Relaxed structures from a DFT study of atomic Cl adsorbed on Co(0001)

They can include metastable forms and reference structures, such as a clean host or a free molecule. Learned potentials proposed many of the starting structures, and made any amorphous part.

A slab (ClCo64, net moment 104.2 μB), relaxed in rev-vdW-DF2 with the first 32 atoms held:
65
Lattice="9.913 0 0 -4.9565 8.5849 0 0 0 20" pbc="T T F"
Co 0 1.431 6
Co 2.478 1.431 6
Co 4.957 1.431 6
Co 7.435 1.431 6
Co -1.239 3.577 6
Co 1.239 3.577 6
Co 3.717 3.577 6
Co 6.196 3.577 6
Co -2.478 5.723 6
Co 0 5.723 6
Co 2.478 5.723 6
Co 4.957 5.723 6
Co -3.717 7.87 6
Co -1.239 7.87 6
Co 1.239 7.87 6
Co 3.717 7.87 6
Co 1.239 0.715 8.001
Co 3.717 0.715 8.001
Co 6.196 0.715 8.001
Co 8.674 0.715 8.001
Co 0 2.862 8.001
Co 2.478 2.862 8.001
Co 4.957 2.862 8.001
Co 7.435 2.862 8.001
Co -1.239 5.008 8.001
Co 1.239 5.008 8.001
Co 3.717 5.008 8.001
Co 6.196 5.008 8.001
Co -2.478 7.154 8.001
Co 0 7.154 8.001
Co 2.478 7.154 8.001
Co 4.957 7.154 8.001
Co 2.489 1.428 10.034
Co 4.966 1.429 10.035
Co 1.243 3.567 10.041
Co 3.727 3.575 10.035
Co 6.21 3.569 10.044
Co -2.472 5.716 10.035
Co 0.011 5.717 10.034
Co 2.488 5.718 10.034
Co 4.964 5.716 10.035
Co -3.71 7.862 10.034
Co -1.23 7.864 10.039
Co 1.25 7.863 10.034
Co 3.727 7.871 10.041
Co 0.005 1.428 10.062
Co 7.45 1.428 10.062
Co -1.23 3.565 10.062
Co 1.275 0.695 11.97
Co 3.724 0.71 11.978
Co 6.174 0.696 11.97
Co 8.682 0.681 12.032
Co 0.034 2.872 12.032
Co 2.494 2.857 11.974
Co 4.954 2.858 11.976
Co 7.414 2.874 12.032
Co -1.233 5.036 11.97
Co 1.248 5.011 11.974
Co 3.723 5.005 11.979
Co 6.198 5.012 11.976
Co 2.48 7.145 11.974
Co 4.969 7.143 11.974
Co -2.47 7.151 11.978
Co 0.007 7.15 11.977
Cl -1.235 2.144 13.842

A slab (ClCo64, net moment 104.2 μB), relaxed in rev-vdW-DF2 with the first 32 atoms held:
65
Lattice="9.913 0 0 -4.9565 8.5849 0 0 0 20" pbc="T T F"
Co 0 1.431 6
Co 2.478 1.431 6
Co 4.957 1.431 6
Co 7.435 1.431 6
Co -1.239 3.577 6
Co 1.239 3.577 6
Co 3.717 3.577 6
Co 6.196 3.577 6
Co -2.478 5.723 6
Co 0 5.723 6
Co 2.478 5.723 6
Co 4.957 5.723 6
Co -3.717 7.87 6
Co -1.239 7.87 6
Co 1.239 7.87 6
Co 3.717 7.87 6
Co 1.239 0.715 8.001
Co 3.717 0.715 8.001
Co 6.196 0.715 8.001
Co 8.674 0.715 8.001
Co 0 2.862 8.001
Co 2.478 2.862 8.001
Co 4.957 2.862 8.001
Co 7.435 2.862 8.001
Co -1.239 5.008 8.001
Co 1.239 5.008 8.001
Co 3.717 5.008 8.001
Co 6.196 5.008 8.001
Co -2.478 7.154 8.001
Co 0 7.154 8.001
Co 2.478 7.154 8.001
Co 4.957 7.154 8.001
Co 0.009 1.425 10.033
Co 2.484 1.424 10.033
Co 4.962 1.425 10.034
Co 7.445 1.425 10.033
Co -1.229 3.571 10.033
Co 1.248 3.58 10.04
Co 3.724 3.57 10.033
Co 6.204 3.572 10.038
Co -2.47 5.722 10.034
Co 4.966 5.721 10.033
Co -3.709 7.868 10.034
Co -1.225 7.861 10.043
Co 3.719 7.86 10.041
Co 0.014 5.721 10.061
Co 2.482 5.721 10.06
Co 1.247 7.859 10.06
Co 1.244 0.713 11.977
Co 3.719 0.72 11.973
Co 6.201 0.745 11.967
Co 8.682 0.719 11.972
Co 0 2.852 11.972
Co 2.489 2.851 11.972
Co 4.963 2.859 11.977
Co 7.441 2.858 11.975
Co -1.262 4.989 11.967
Co 1.246 4.973 12.029
Co 3.753 4.987 11.967
Co 6.202 5.003 11.976
Co 4.972 7.15 11.972
Co -2.483 7.151 11.973
Co -0.022 7.168 12.029
Co 2.511 7.166 12.028
Cl 1.242 6.436 13.839

A slab (ClCo64, net moment 104.3 μB), relaxed in rev-vdW-DF2 with the first 32 atoms held:
65
Lattice="9.913 0 0 -4.9565 8.5849 0 0 0 20" pbc="T T F"
Co 0 1.431 6
Co 2.478 1.431 6
Co 4.957 1.431 6
Co 7.435 1.431 6
Co -1.239 3.577 6
Co 1.239 3.577 6
Co 3.717 3.577 6
Co 6.196 3.577 6
Co -2.478 5.723 6
Co 0 5.723 6
Co 2.478 5.723 6
Co 4.957 5.723 6
Co -3.717 7.87 6
Co -1.239 7.87 6
Co 1.239 7.87 6
Co 3.717 7.87 6
Co 1.239 0.715 8.001
Co 3.717 0.715 8.001
Co 6.196 0.715 8.001
Co 8.674 0.715 8.001
Co 0 2.862 8.001
Co 2.478 2.862 8.001
Co 4.957 2.862 8.001
Co 7.435 2.862 8.001
Co -1.239 5.008 8.001
Co 1.239 5.008 8.001
Co 3.717 5.008 8.001
Co 6.196 5.008 8.001
Co -2.478 7.154 8.001
Co 0 7.154 8.001
Co 2.478 7.154 8.001
Co 4.957 7.154 8.001
Co 0.008 1.426 10.035
Co 2.486 1.424 10.034
Co 4.966 1.426 10.037
Co 7.445 1.425 10.032
Co -1.23 3.581 10.046
Co 1.249 3.579 10.045
Co 3.727 3.572 10.037
Co 6.204 3.572 10.037
Co -2.463 5.715 10.046
Co 2.481 5.714 10.045
Co 4.966 5.72 10.034
Co -3.708 7.864 10.037
Co -1.224 7.86 10.047
Co 1.24 7.86 10.046
Co 3.726 7.865 10.035
Co 0.009 5.718 10.069
Co 1.247 0.714 11.979
Co 3.722 0.72 11.974
Co 6.204 0.718 11.973
Co 8.676 0.714 11.977
Co 0.008 2.827 11.968
Co 2.492 2.853 11.974
Co 4.964 2.857 11.98
Co 7.436 2.853 11.973
Co -1.271 4.984 12.033
Co 1.283 4.982 12.035
Co 3.732 5 11.974
Co 6.194 5.001 11.973
Co 4.962 7.148 11.979
Co -2.5 7.167 11.97
Co 0.004 7.192 12.033
Co 2.512 7.165 11.968
Cl 0.004 5.717 13.837
